Relaxed structures from a DFT study of interstitial Mo in ScAl7N8 (Cm)

They can include metastable forms and reference structures, such as a clean host or a free molecule. Learned potentials proposed many of the starting structures, and made any amorphous part.

A periodic cell (Al56MoN64Sc8, charge +4), relaxed in r2SCAN:
129
Lattice="-10.0372 -6.3218 -0.0035 10.0372 -6.3218 0.0035 0.0141 -6.3218 10.9645" pbc="T T T"
Al 0.048 -9.483 0.011
N 2.003 -9.483 0
Sc -10.018 -6.33 0.001
N -2.983 -6.32 0.009
Sc 0.02 -6.315 0.004
N 7.054 -6.324 0.011
N 2.269 -3.16 0.082
Al -2.442 -11.032 0.944
Al 2.584 -11.02 0.934
Al -2.442 -7.933 0.945
Al 2.585 -7.946 0.934
N -0.556 -10.983 0.977
N -0.556 -7.983 0.977
N -5.474 -7.769 0.985
N 4.491 -7.827 0.973
Al 7.48 -7.835 1.014
Al -7.261 -7.608 0.982
Al 2.776 -5.037 0.987
N 4.563 -4.875 0.989
N -5.547 -4.816 0.969
Al -2.557 -4.809 1.011
N -0.587 -4.598 1.06
N -0.586 -1.725 1.06
Mo 0.992 -3.161 1.345
Al 0.046 -11.008 2.74
N 1.955 -11.045 2.741
N -8.167 -7.964 2.679
Al 0.046 -7.958 2.74
N 1.955 -7.922 2.741
N 1.87 -4.681 2.683
Al -4.931 -11.077 2.764
N -3.051 -11.067 2.758
Al -4.931 -7.887 2.764
N -3.052 -7.898 2.758
Al 5.033 -7.883 2.762
N 6.968 -7.871 2.798
Al -5.004 -4.76 2.759
N -3.069 -4.772 2.795
Al -0.113 -14.091 2.9
Al -0.113 -4.875 2.9
N -0.612 -9.483 3.544
N -5.679 -6.345 3.515
N 4.359 -6.298 3.518
N -0.588 -3.161 3.504
N -5.533 -9.482 3.641
Al -2.465 -12.595 3.701
N -0.547 -12.552 3.725
Al 2.496 -12.597 3.667
Al -7.408 -9.483 3.711
Al -2.484 -9.483 3.651
Al 2.59 -9.483 3.673
N 4.511 -9.483 3.671
Al 7.504 -9.483 3.671
Al -2.465 -6.37 3.701
N -0.547 -6.415 3.725
Al 2.496 -6.37 3.666
N -2.975 -12.649 5.489
N 1.982 -12.644 5.492
Sc 4.993 -12.642 5.478
N -7.993 -9.483 5.468
Al -4.97 -9.483 5.513
N -3.025 -9.483 5.494
Sc -0.009 -9.483 5.487
N 2.067 -9.483 5.484
Al 5.064 -9.483 5.526
N 7.033 -9.482 5.507
Sc 10.016 -9.483 5.516
N -2.974 -6.316 5.489
N 1.982 -6.322 5.492
Sc 4.993 -6.323 5.478
Al 0.038 -12.62 5.562
Al 0.038 -6.345 5.562
Al -2.462 -14.203 6.436
Al 2.548 -14.241 6.424
Al -2.472 -11.089 6.406
Al 7.576 -11.084 6.439
Al -7.489 -11.047 6.42
N -5.615 -10.969 6.446
Al 2.561 -11.042 6.427
N -5.615 -7.997 6.446
Al -2.472 -7.876 6.406
Al 2.561 -7.923 6.427
N -0.575 -14.122 6.478
N -0.59 -11.149 6.486
N 4.44 -10.971 6.477
N 4.44 -7.995 6.477
N -0.59 -7.817 6.486
N -0.575 -4.843 6.477
Al -4.949 -14.237 8.22
N -3.053 -14.24 8.243
Al 0.048 -14.208 8.239
N 1.956 -14.21 8.23
Al -9.99 -11.079 8.235
N -8.081 -11.078 8.227
Al -5.011 -11.064 8.199
N -3.112 -11.089 8.202
Al 0.033 -11.086 8.224
Al 5.088 -11.051 8.223
N 6.985 -11.048 8.246
Al -5.011 -7.902 8.199
N -3.112 -7.878 8.202
Al 0.033 -7.88 8.224
N 1.942 -11.069 8.26
N 1.942 -7.897 8.26
Al -2.556 -9.483 8.929
N -5.612 -9.483 9.019
N -0.634 -9.483 9.037
Al 2.594 -9.483 9.02
N 4.441 -9.483 9.025
Al -2.408 -15.805 9.133
N -0.494 -15.805 9.144
Al 2.529 -15.805 9.108
N -5.522 -12.651 9.14
Al -2.481 -12.652 9.101
Al 2.606 -12.657 9.118
Al -7.432 -12.631 9.114
N -0.597 -12.637 9.054
N 4.515 -12.637 9.143
Al 7.556 -12.637 9.104
N -0.598 -6.329 9.053
Al -0.905 -9.483 10.823
Sc -4.976 -15.805 10.949
N -7.929 -12.583 10.949
Al -4.905 -12.615 10.948
Sc -4.957 -9.483 10.924
N -2.794 -9.483 10.937
N -2.918 -15.805 10.961
N 2.109 -12.705 10.952
Al 5.133 -12.672 10.951

A periodic cell (Al56MoN64Sc8, charge +2, atomic moments summing to 1.7 μB), relaxed in r2SCAN:
129
Lattice="-10.0372 -6.3218 -0.0035 10.0372 -6.3218 0.0035 0.0141 -6.3218 10.9645" pbc="T T T"
N -2.995 -9.483 0.002
Al 0.015 -9.483 0.025
N 1.976 -9.483 0.016
Sc -10.019 -6.328 0.004
Al -4.965 -6.297 0.004
N -3.038 -6.33 0.006
Sc 0.019 -6.316 0.007
Al 5.072 -6.347 0.007
N 6.999 -6.314 0.009
Sc 4.934 -3.161 0.014
N 2.385 -3.16 0.086
Al -2.491 -11.032 0.944
Al 2.566 -11.044 0.945
Al -2.491 -7.934 0.944
Al 2.567 -7.922 0.945
Al -7.32 -7.76 0.918
Al 2.717 -4.883 0.921
N -0.594 -10.981 0.985
N -0.594 -7.985 0.984
N 4.471 -7.842 0.986
Al 7.473 -7.817 1.01
N -5.497 -7.745 1.013
N 4.54 -4.899 1.016
N -5.567 -4.801 0.983
Al -2.564 -4.827 1.007
N -0.677 -4.693 1.06
N -0.677 -1.629 1.059
Mo 0.847 -3.162 1.543
Al 0.023 -11.005 2.744
Al 0.022 -7.962 2.744
N -8.138 -7.887 2.726
N 1.899 -4.758 2.73
Al -4.967 -11.089 2.772
N -3.079 -11.068 2.77
Al 5.018 -11.08 2.774
N 1.934 -11.039 2.754
Al -4.968 -7.877 2.773
N -3.079 -7.898 2.77
N 1.934 -7.928 2.754
Al 5.018 -7.886 2.774
N 6.939 -7.87 2.802
N -3.099 -4.773 2.799
Al -0.101 -14.034 2.872
Al -0.101 -4.932 2.872
N -0.584 -3.161 3.457
N -0.637 -9.483 3.557
Al 7.503 -9.483 3.645
N -5.67 -6.325 3.55
N 4.367 -6.319 3.553
Al -2.493 -12.597 3.706
Al 2.495 -12.615 3.655
N -0.578 -12.534 3.746
Al -7.448 -9.483 3.69
N -5.558 -9.483 3.654
Al -2.512 -9.483 3.654
Al 2.57 -9.483 3.679
N 4.489 -9.483 3.679
Al -2.493 -6.369 3.705
N -0.579 -6.433 3.746
Al 2.495 -6.352 3.654
N -2.989 -12.647 5.503
N 1.972 -12.634 5.504
Sc 4.977 -12.642 5.499
N -8.013 -9.483 5.473
Al -5 -9.483 5.515
N -3.048 -9.483 5.504
Sc -0.023 -9.483 5.493
N 2.048 -9.483 5.494
Al 5.052 -9.483 5.524
N 7.031 -9.483 5.495
Sc 10.001 -9.483 5.483
N -2.989 -6.319 5.503
N 1.972 -6.332 5.504
Sc 4.977 -6.323 5.499
Al 0.03 -12.615 5.567
Al 0.03 -6.351 5.567
Al -2.473 -14.205 6.438
Al 2.524 -14.239 6.428
Al -2.487 -11.085 6.421
Al 7.564 -11.082 6.441
Al -7.513 -11.048 6.425
Al 2.547 -11.035 6.447
Al -2.487 -7.88 6.421
Al 2.547 -7.93 6.447
N -0.585 -14.128 6.473
N -0.606 -11.147 6.497
N -5.637 -10.963 6.461
N 4.429 -10.964 6.481
N -5.637 -8.002 6.461
N 4.429 -8.001 6.481
N -0.607 -7.819 6.497
N -0.585 -4.837 6.473
Al -4.973 -14.244 8.229
N -3.071 -14.237 8.24
Al 0.023 -14.21 8.243
N 1.933 -14.21 8.24
Al 5.005 -14.228 8.217
Al -10.014 -11.077 8.239
N -8.104 -11.077 8.237
Al -5.032 -11.06 8.213
N -3.131 -11.081 8.215
Al 0.023 -11.083 8.239
N 6.966 -11.05 8.243
Al 5.064 -11.043 8.233
N -3.131 -7.886 8.215
Al 0.023 -7.882 8.238
N 1.926 -11.063 8.266
N 1.926 -7.902 8.266
N -5.638 -9.483 9.037
Al -2.554 -9.483 8.967
N -0.645 -9.483 9.046
N 4.43 -9.483 9.014
N -0.625 -6.326 9.05
Al -2.452 -15.805 9.15
Al 2.503 -15.804 9.127
Al -2.508 -12.651 9.117
Al -7.456 -12.641 9.127
N -5.545 -12.649 9.142
N -0.625 -12.639 9.05
Al 2.582 -12.646 9.13
N 4.492 -12.638 9.145
Al 7.529 -12.637 9.12
Al 2.553 -9.482 9.139
N -0.529 -15.804 9.152
Sc -4.95 -9.483 10.939
N -2.792 -9.483 10.945
Al -0.845 -9.483 10.86
N 2.11 -12.681 10.961
N -7.928 -12.606 10.957

A periodic cell (Al56MoN64Sc8), relaxed in r2SCAN:
129
Lattice="-10.0372 -6.3218 -0.0035 10.0372 -6.3218 0.0035 0.0141 -6.3218 10.9645" pbc="T T T"
Al 0.022 -9.494 0.029
N 1.971 -9.486 0.012
Al -4.982 -6.316 0.018
N -3.023 -6.313 0.011
Sc -0.028 -6.321 0.017
Al 5.027 -6.32 0.022
N 6.976 -6.322 0.016
Al 0.035 -3.144 0.016
N 1.985 -3.147 0.007
Al -2.471 -11.073 0.91
Al 2.54 -11.078 0.931
Al -7.474 -7.883 0.935
Al -2.449 -7.918 0.935
Al 2.53 -7.886 0.937
Al 7.559 -7.909 0.941
Al -2.468 -4.692 0.904
Al 2.532 -4.747 0.928
N -0.592 -10.994 0.973
N -0.574 -8.013 0.995
N -5.59 -7.804 0.981
N 4.413 -7.804 0.982
N -5.622 -4.831 0.96
N 4.406 -4.831 0.964
N -0.591 -4.614 0.962
N -0.594 -1.665 0.98
N -3.157 -11.188 2.685
Al 0.034 -11.082 2.736
N 1.948 -11.054 2.748
Al 4.992 -11.042 2.721
Al -10 -7.911 2.731
N -8.087 -7.911 2.744
Al -4.98 -7.873 2.738
N -3.07 -7.872 2.736
Al 5.032 -7.875 2.739
N 6.937 -7.874 2.745
Al 4.985 -4.791 2.721
Al 0.033 -4.662 2.714
N 1.945 -4.706 2.744
N -3.157 -4.623 2.673
Al 0.051 -7.946 2.766
N 1.937 -7.92 2.751
Al -2.618 -9.684 3.539
N -0.698 -9.615 3.512
N -5.632 -6.305 3.53
N 4.357 -6.33 3.546
Al -2.533 -6.088 3.527
N -0.639 -3.123 3.528
Al -2.434 -12.675 3.649
Al 2.516 -12.642 3.637
Al -7.448 -9.475 3.646
N -5.52 -9.484 3.649
Al 7.52 -9.43 3.633
Al 2.48 -6.319 3.636
N -0.578 -6.16 3.573
N -0.519 -12.666 3.655
Al 2.587 -9.478 3.653
N 4.49 -9.465 3.655
Mo -1.576 -7.891 4.568
Al 0.038 -12.654 5.507
N -2.942 -12.647 5.471
N 2.001 -12.645 5.493
N -7.956 -9.482 5.469
Al -4.992 -9.485 5.511
N -3.045 -9.503 5.51
Sc 0.104 -9.51 5.484
N 2.165 -9.484 5.484
Al 5.046 -9.478 5.507
N 7.009 -9.477 5.49
Al 0.072 -6.35 5.513
Sc -5.014 -6.321 5.473
N -2.951 -6.299 5.474
N 1.998 -6.325 5.5
Sc 5.022 -6.316 5.47
Sc 0.001 -3.183 5.46
Al -2.454 -14.212 6.421
Al 2.556 -14.238 6.424
Al -2.434 -11.086 6.428
Al 2.583 -11.056 6.431
Al 7.59 -11.066 6.432
Al -7.482 -11.048 6.424
Al 2.583 -7.915 6.431
N -0.569 -14.153 6.462
N -0.571 -11.185 6.479
N -5.599 -10.972 6.468
N 4.463 -10.975 6.474
N -5.589 -7.994 6.477
N 4.464 -7.982 6.475
N -0.568 -4.85 6.471
N -0.653 -7.844 6.571
Al -2.567 -7.901 6.653
Al -4.967 -14.239 8.227
N -3.061 -14.239 8.235
Al 0.035 -14.212 8.226
N 1.945 -14.211 8.234
N -8.098 -11.087 8.232
Al 0.036 -11.085 8.229
N 1.947 -11.071 8.234
Al -4.982 -11.045 8.226
N -3.071 -11.047 8.24
Al 5.058 -11.044 8.234
N 6.966 -11.049 8.245
Al 0.037 -7.896 8.25
N 1.95 -7.888 8.238
Al 0.032 -4.773 8.229
Al 4.989 -14.239 8.266
N -3.154 -7.915 8.366
N -0.612 -12.652 9.034
N -5.668 -9.498 9.026
N 4.404 -9.478 9.024
N -0.633 -6.326 9.039
Al -2.424 -15.804 9.135
N -0.511 -15.811 9.141
Al 2.492 -15.814 9.122
Al -7.441 -12.646 9.131
N -5.525 -12.644 9.137
Al -2.494 -12.644 9.117
Al 2.563 -12.636 9.141
N 4.475 -12.63 9.149
Al 2.521 -9.48 9.118
Al 7.526 -12.627 9.158
Al -2.431 -9.497 9.164
N -0.518 -9.49 9.155
N -2.936 -15.809 10.959
Sc 5.01 -15.796 10.956
N -7.95 -12.648 10.951
N 2.055 -12.641 10.961
N -2.959 -9.466 10.956
Sc 5.027 -9.48 10.958
Sc 0.021 -6.33 10.954

A periodic cell (Al56MoN64Sc8, charge +6), relaxed in r2SCAN:
129
Lattice="-10.0372 -6.3218 -0.0035 10.0372 -6.3218 0.0035 0.0141 -6.3218 10.9645" pbc="T T T"
Sc -0.034 -12.633 0.025
N 2.009 -9.473 0.015
Sc 5.017 -9.477 0.017
N -7.995 -6.313 0.016
Al 5.081 -6.312 0.027
N 7.036 -6.319 0.013
N 1.957 -3.164 0.03
Al 0.068 -9.48 0.053
Al -5.055 -6.322 0.101
N -3.107 -6.324 0.126
Al 0.027 -3.165 0.071
Al -2.47 -11.043 0.942
Al 2.572 -7.871 0.914
Al 7.568 -7.917 0.936
Al 2.574 -4.745 0.936
Al 2.538 -11.069 0.951
N -0.596 -10.948 0.989
N -0.58 -7.974 0.968
Al -7.506 -7.891 0.954
Al -2.461 -7.927 0.971
N -5.63 -7.824 0.997
N 4.449 -7.792 0.977
N -5.626 -4.82 1.005
N 4.458 -4.819 0.971
Al -2.474 -4.719 0.976
N -0.595 -4.679 0.97
N -0.594 -1.677 0.993
Al 0.013 -11.056 2.717
Al -4.984 -11.047 2.725
Al -4.984 -7.874 2.742
Al 0.03 -7.9 2.722
N 1.922 -7.893 2.717
Al 5.043 -7.882 2.726
Al -4.988 -4.758 2.748
Al 0.059 -4.712 2.716
N 1.951 -4.701 2.733
Al 0.049 -1.602 2.729
N -3.074 -11.073 2.775
N 1.904 -11.064 2.753
N -8.099 -7.894 2.76
N -3.065 -7.877 2.759
N 6.945 -7.901 2.771
N -3.082 -4.755 2.773
Al 2.519 -9.473 3.505
Al 7.582 -9.498 3.541
Al 2.5 -6.297 3.532
N 4.399 -6.304 3.503
N -0.597 -3.161 3.533
Al -2.457 -12.656 3.596
Al 2.555 -12.64 3.619
Al -7.459 -9.461 3.639
N -5.542 -9.468 3.648
Al -2.499 -9.457 3.597
N -0.6 -9.474 3.558
N 4.425 -9.471 3.613
N -5.614 -6.31 3.568
Al -2.397 -6.319 3.636
N -0.48 -6.305 3.633
N -0.562 -12.646 3.654
Al 0.147 -12.699 5.373
Sc 0.027 -9.66 5.421
Al 4.278 -9.56 5.444
N -3.012 -9.384 5.447
Al 0.066 -6.25 5.423
Sc -0.027 -15.766 5.475
N 1.995 -12.637 5.469
N 7.229 -9.587 5.474
N 2.236 -9.491 5.483
N -7.983 -9.44 5.473
Al -5.01 -9.395 5.456
Sc -4.903 -6.298 5.465
N -2.797 -6.348 5.493
N 2.143 -6.279 5.472
Sc 4.592 -6.299 5.456
N -3.047 -12.709 5.58
Al 2.59 -14.22 6.418
Al -7.48 -10.941 6.445
Al -2.725 -10.903 6.363
Mo 6.762 -8.107 6.392
Al -2.349 -7.883 6.417
N -0.205 -7.869 6.431
Al 1.933 -7.874 6.401
N -0.494 -14.06 6.515
N -0.74 -11.279 6.486
Al 2.548 -11.174 6.494
Al 7.706 -11.178 6.486
N 4.4 -11.026 6.498
N -5.533 -10.901 6.451
N 4.844 -8.112 6.473
N -5.566 -7.938 6.452
N -0.472 -4.838 6.475
Al -1.502 -12.782 7.271
N -2.908 -14.203 8.2
Al -9.933 -11.089 8.24
N -3.051 -11.123 8.212
N 1.901 -11.118 8.25
Al 5.089 -11.064 8.231
N -8.04 -11.041 8.239
Al -5.002 -11.031 8.234
N 7.005 -11.039 8.23
Al -4.929 -7.911 8.208
N -2.982 -7.931 8.197
Al 0.184 -14.322 8.287
N 2.022 -14.207 8.251
Al 0.053 -11.029 8.286
Al 0.084 -7.883 8.318
N 2.141 -7.881 8.256
Al 4.381 -7.924 8.282
N -0.734 -12.676 8.953
N 4.349 -9.551 9.032
N -5.571 -9.469 9.02
N -0.575 -6.327 9.013
Al 7.564 -12.656 9.138
N 4.56 -12.648 9.138
Al -2.348 -15.876 9.189
N -0.465 -15.834 9.159
Al 2.588 -15.787 9.152
Al 2.656 -12.666 9.165
N -5.535 -12.622 9.157
Al -7.476 -12.54 9.209
Al 2.478 -9.578 9.195
Al -2.411 -9.469 9.159
N -0.486 -9.475 9.15
Al -2.702 -12.603 9.347
Sc 0.017 -12.647 10.935
N 2.078 -12.629 10.948
Sc -4.999 -15.79 10.956
N -2.927 -15.788 10.951
N -2.927 -9.498 10.955

A periodic cell (Al56MoN64Sc8, charge +1, atomic moments summing to 0.9 μB), relaxed in r2SCAN:
129
Lattice="-10.0372 -6.3218 -0.0035 10.0372 -6.3218 0.0035 0.0141 -6.3218 10.9645" pbc="T T T"
N -3.022 -9.483 0.002
Al 0.002 -9.482 0.028
N 1.965 -9.483 0.019
Al -4.993 -6.305 0.012
N -3.067 -6.334 0.004
Sc 0.017 -6.3 0.014
Al 5.044 -6.338 0.015
N 6.971 -6.31 0.008
N 2.462 -3.161 0.032
Sc 4.873 -3.161 0.012
Sc 0.017 -0.023 0.015
Al -2.51 -11.03 0.94
Al 2.556 -11.049 0.946
Al -2.51 -7.935 0.94
Al 2.556 -7.916 0.946
Al -7.369 -7.799 0.907
Al 2.668 -4.844 0.91
N -0.608 -10.983 0.982
N -0.608 -7.982 0.982
N 4.458 -7.845 0.99
Al 7.462 -7.813 1.009
N -5.526 -7.741 1.025
N 4.511 -4.902 1.028
N -5.579 -4.798 0.986
Al -2.576 -4.831 1.006
N -0.714 -4.711 1.054
N -0.713 -1.612 1.053
Mo 0.85 -3.161 1.594
Al 0.011 -11.01 2.741
Al 0.011 -7.956 2.741
Al -4.986 -11.091 2.772
N -3.092 -11.07 2.771
Al 5.009 -11.078 2.776
N 1.924 -11.038 2.757
N -8.121 -7.87 2.761
Al -4.986 -7.874 2.772
N -3.091 -7.896 2.772
N 1.924 -7.928 2.756
Al 5.009 -7.888 2.776
N 6.921 -7.874 2.804
N -3.117 -4.77 2.801
N 1.917 -4.775 2.764
Al -0.089 -14.053 2.857
Al -0.089 -4.914 2.857
N -0.6 -3.161 3.477
N -0.648 -9.483 3.555
Al 7.504 -9.483 3.645
N -5.67 -6.317 3.561
N 4.367 -6.327 3.564
Al -2.496 -12.604 3.699
Al 2.493 -12.618 3.655
N -0.583 -12.544 3.737
Al -7.455 -9.483 3.693
N -5.56 -9.483 3.664
Al -2.526 -9.483 3.651
Al 2.559 -9.483 3.677
N 4.475 -9.482 3.68
Al -2.496 -6.362 3.699
N -0.583 -6.422 3.737
Al 2.492 -6.348 3.655
N -2.987 -12.646 5.502
N 1.967 -12.631 5.509
Sc 4.979 -12.644 5.5
N -8.012 -9.483 5.485
Al -5.007 -9.483 5.518
N -3.053 -9.483 5.507
Sc -0.03 -9.483 5.491
N 2.041 -9.482 5.493
Al 5.046 -9.483 5.52
N 7.02 -9.483 5.497
Sc 10.004 -9.483 5.482
N -2.987 -6.319 5.502
N 1.967 -6.334 5.509
Sc 4.979 -6.321 5.5
Al 0.025 -12.618 5.559
Al 0.025 -6.347 5.56
Al -2.473 -14.206 6.436
Al 2.519 -14.237 6.431
Al -2.49 -11.085 6.423
Al 7.564 -11.081 6.44
Al -7.518 -11.049 6.428
Al 2.541 -11.037 6.444
Al -2.49 -7.88 6.423
Al 2.542 -7.928 6.444
N -0.588 -14.127 6.476
N -0.61 -11.147 6.495
N -5.641 -10.963 6.466
N 4.424 -10.966 6.474
N -5.641 -8.001 6.466
N 4.425 -7.999 6.474
N -0.61 -7.818 6.495
N -0.588 -4.838 6.475
Al -4.972 -14.241 8.222
N -3.072 -14.233 8.237
Al 0.015 -14.208 8.247
N 1.926 -14.21 8.243
Al 5 -14.228 8.221
N -8.111 -11.077 8.24
Al -5.037 -11.059 8.218
N -3.136 -11.077 8.217
Al 0.019 -11.081 8.24
N 6.966 -11.055 8.241
Al 5.065 -11.046 8.226
N -3.136 -7.889 8.217
Al 0.019 -7.884 8.241
Al 0.015 -4.757 8.247
N 1.922 -11.063 8.257
N 1.922 -7.902 8.257
N -5.646 -9.483 9.04
Al -2.553 -9.483 8.983
N 4.445 -9.483 8.985
Al 2.494 -15.804 9.132
N -5.552 -12.65 9.138
Al -7.463 -12.645 9.13
Al -2.516 -12.648 9.124
N -0.633 -12.635 9.052
Al 2.575 -12.642 9.133
N 4.485 -12.637 9.141
Al 7.521 -12.64 9.127
N -0.648 -9.483 9.051
Al 2.565 -9.483 9.129
N -0.633 -6.33 9.051
Al -2.471 -15.805 9.156
N -0.542 -15.804 9.153
Sc -4.956 -9.483 10.944
N -2.804 -9.483 10.946
Al -0.827 -9.484 10.88
N 2.109 -12.683 10.958
N -7.929 -12.604 10.954

A periodic cell (Al56MoN64Sc8, charge +3, atomic moments summing to 2.6 μB), relaxed in r2SCAN:
129
Lattice="-10.0372 -6.3218 -0.0035 10.0372 -6.3218 0.0035 0.0141 -6.3218 10.9645" pbc="T T T"
Al 0.021 -9.483 0.015
N 1.984 -9.483 0.01
N -3.025 -6.327 0.002
N 7.013 -6.317 0.005
N 2.313 -3.161 0.082
Al -2.479 -11.032 0.937
Al 2.568 -11.048 0.936
Al -2.48 -7.934 0.937
Al 2.568 -7.918 0.936
Al -7.309 -7.763 0.891
Al 2.729 -4.881 0.895
N -0.585 -10.988 0.974
N -0.585 -7.978 0.974
N -5.494 -7.758 0.997
N 4.475 -7.834 0.978
Al 7.46 -7.822 1.005
N 4.543 -4.886 1.001
N -5.562 -4.809 0.975
Al -2.578 -4.822 1.002
N -0.648 -4.636 1.037
N -0.647 -1.686 1.037
Mo 0.847 -3.161 1.58
Al 0.027 -11.001 2.734
N 1.936 -11.047 2.744
Al 0.027 -7.965 2.734
N -8.159 -7.928 2.703
N 1.936 -7.919 2.744
N 1.878 -4.717 2.707
Al -4.961 -11.086 2.76
N -3.077 -11.065 2.758
Al -4.961 -7.88 2.76
N -3.077 -7.901 2.758
Al 5.016 -7.881 2.766
N 6.949 -7.867 2.797
Al -5.021 -4.762 2.762
N -3.088 -4.776 2.793
Al -0.147 -14.041 2.895
Al -0.148 -4.924 2.896
N -0.633 -9.483 3.546
N -5.676 -6.334 3.535
N 4.361 -6.309 3.539
N -0.596 -3.16 3.464
Al 2.493 -12.616 3.649
Al -2.508 -9.483 3.647
Al 2.493 -6.35 3.649
Al -2.5 -12.586 3.703
N -0.583 -12.526 3.736
Al -7.412 -9.483 3.728
N -5.545 -9.483 3.652
Al 2.573 -9.483 3.67
N 4.495 -9.482 3.669
Al 7.48 -9.483 3.651
Al -2.5 -6.379 3.702
N -0.583 -6.439 3.735
N -2.993 -12.647 5.494
N 1.969 -12.639 5.491
Sc 4.973 -12.641 5.49
N -8.014 -9.483 5.479
Al -4.986 -9.483 5.518
N -3.041 -9.483 5.496
Sc -0.025 -9.483 5.483
N 2.047 -9.483 5.481
Al 5.047 -9.482 5.52
N 7.026 -9.482 5.493
Sc 9.999 -9.482 5.496
N -2.994 -6.318 5.494
N 1.969 -6.326 5.491
Sc 4.973 -6.324 5.49
Al 0.029 -12.614 5.563
Al 0.028 -6.352 5.563
Al -2.479 -14.203 6.434
Al 2.528 -14.236 6.428
Al -7.51 -11.051 6.425
Al -2.487 -11.088 6.41
Al 7.558 -11.083 6.436
Al 2.545 -11.035 6.436
Al -2.488 -7.877 6.41
Al 2.545 -7.93 6.436
N -0.589 -14.126 6.468
N -0.608 -11.146 6.487
N -5.636 -10.965 6.452
N 4.425 -10.965 6.474
N -5.636 -8 6.452
N 4.425 -8 6.474
N -0.608 -7.819 6.487
N -0.589 -4.839 6.467
N -3.075 -14.239 8.236
Al 0.026 -14.21 8.236
N 1.934 -14.208 8.235
Al 5.004 -14.224 8.209
Al -10.011 -11.077 8.232
N -8.103 -11.079 8.232
Al -5.034 -11.064 8.205
N -3.132 -11.086 8.203
Al 0.023 -11.087 8.225
Al 5.059 -11.042 8.226
N 6.963 -11.049 8.239
N -3.132 -7.881 8.203
Al 0.023 -7.879 8.225
Al 5.059 -7.923 8.226
N 1.923 -11.064 8.256
N 1.923 -7.902 8.256
Al -2.572 -9.483 8.936
N -0.625 -12.639 9.044
N -5.636 -9.483 9.024
N -0.648 -9.483 9.035
N 4.418 -9.483 9.017
N -0.625 -6.327 9.043
Al -2.442 -15.805 9.136
N -0.522 -15.805 9.143
Al 2.504 -15.805 9.118
N -5.545 -12.651 9.138
Al -2.509 -12.653 9.105
Al -7.455 -12.642 9.117
Al 2.583 -12.645 9.12
N 4.493 -12.636 9.141
Al 7.528 -12.635 9.108
Al 2.543 -9.483 9.121
Al -0.906 -9.483 10.821
Sc -4.971 -9.483 10.928
N -2.809 -9.483 10.935
N -2.961 -15.805 10.957
N 2.103 -12.675 10.954
Al 5.093 -12.666 10.962
N -7.935 -12.613 10.95
Al -4.944 -12.622 10.958
Sc 0.03 -12.637 10.956
Sc 4.993 -9.483 10.961
Sc 0.03 -6.329 10.956
